Relaxed structures: Pbcn FeAl3Si2(001) on Fm-3m Cu(111)

3 cells of FeAl3Si2(001) on 20 of Cu(111), with [110] along [1-21]; the film is strained by +2.8% and −1.1% in the plane and −0.1% along its normal. The learned potential PET-MAD placed the film on the substrate, for up to three pairs of terminations. DFT then relaxed up to 6 Å on each side of the interface, with the rest of the substrate held and the rest of the film rigid, and the same atoms of each slab alone.

The strained slab of Pbcn FeAl3Si2(001) alone (54 Al, 18 Fe and 36 Si atoms), relaxed in r2SCAN+rVV10:
108
Lattice="0 8.7432 0 -12.6197 -4.3716 0 0 0 28" pbc="T T F"
Al -11.014 -0.068 6.979
Al -2.6 -0.067 6.979
Al -6.806 4.304 6.979
Al -8.524 -0.761 8.283
Al -9.863 2.382 8.258
Al -1.45 2.383 8.258
Al -4.317 3.611 8.283
Al -5.656 6.754 8.258
Al -0.11 7.983 8.283
Si -11.504 -2.151 8.48
Si -4.42 1.021 8.52
Si -7.297 2.221 8.481
Si -8.626 5.392 8.52
Si -0.213 5.393 8.519
Si -3.09 6.593 8.48
Fe -6.468 0.157 9.336
Fe -10.674 4.528 9.336
Fe -2.261 4.529 9.336
Fe -10.675 0.164 9.364
Fe -2.262 0.165 9.364
Fe -6.469 4.535 9.364
Si -7.211 -2.021 10.239
Si -8.608 0.918 10.21
Si -0.195 0.919 10.21
Si -11.418 2.351 10.239
Si -3.005 2.351 10.239
Si -4.402 5.29 10.21
Al -9.832 -1.972 10.41
Al -4.391 -0.785 10.361
Al -5.625 2.4 10.41
Al -8.598 3.586 10.362
Al -0.185 3.587 10.361
Al -1.419 6.772 10.41
Al -10.761 0.222 11.673
Al -6.531 0.213 11.662
Al -2.348 0.222 11.673
Al -10.738 4.585 11.662
Al -6.554 4.594 11.673
Al -2.325 4.585 11.662
Al -7.499 -1.939 12.915
Al -8.665 1.253 12.945
Al -0.252 1.253 12.945
Al -11.706 2.432 12.915
Al -3.292 2.433 12.915
Al -4.458 5.624 12.945
Si -10.079 -1.926 13.104
Si -4.468 -0.491 13.123
Si -5.873 2.446 13.104
Si -8.674 3.88 13.123
Si -0.261 3.88 13.123
Si -1.666 6.818 13.104
Fe -10.796 0.281 14.001
Fe -6.593 0.281 14.002
Fe -2.383 0.281 14.001
Fe -10.8 4.653 14.002
Fe -6.59 4.652 14.001
Fe -2.386 4.653 14.002
Si -5.872 -1.922 14.903
Si -8.674 -0.494 14.875
Si -10.079 2.45 14.903
Si -1.666 2.45 14.903
Si -4.467 3.877 14.875
Si -0.261 8.249 14.875
Al -11.71 -1.936 15.085
Al -4.457 1.247 15.059
Al -7.503 2.436 15.085
Al -8.664 5.618 15.059
Al -0.25 5.618 15.059
Al -3.296 6.808 15.085
Al -10.735 0.238 16.319
Al -2.322 0.237 16.319
Al -6.529 4.609 16.319
Al -6.541 0.234 16.355
Al -10.748 4.605 16.355
Al -2.335 4.605 16.355
Al -8.634 -0.851 17.608
Al -9.806 2.374 17.612
Al -1.393 2.374 17.612
Al -4.428 3.52 17.608
Al -5.599 6.745 17.612
Al -0.221 7.892 17.608
Si -11.403 -1.993 17.772
Si -4.378 0.912 17.833
Si -7.197 2.379 17.772
Si -8.585 5.283 17.833
Si -0.171 5.283 17.833
Si -2.99 6.751 17.772
Fe -10.671 0.125 18.603
Fe -2.258 0.125 18.603
Fe -6.464 4.497 18.603
Fe -6.479 0.124 18.677
Fe -10.686 4.495 18.677
Fe -2.273 4.495 18.677
Si -8.516 0.956 19.447
Si -0.102 0.956 19.447
Si -4.309 5.328 19.447
Si -7.256 -1.977 19.549
Si -11.463 2.394 19.549
Si -3.05 2.394 19.549
Al -9.858 -2.099 19.778
Al -4.402 -0.781 19.752
Al -5.652 2.273 19.778
Al -8.608 3.591 19.752
Al -0.195 3.591 19.752
Al -1.445 6.644 19.778
Al -10.545 0.432 20.998
Al -2.132 0.432 20.998
Al -6.338 4.803 20.998
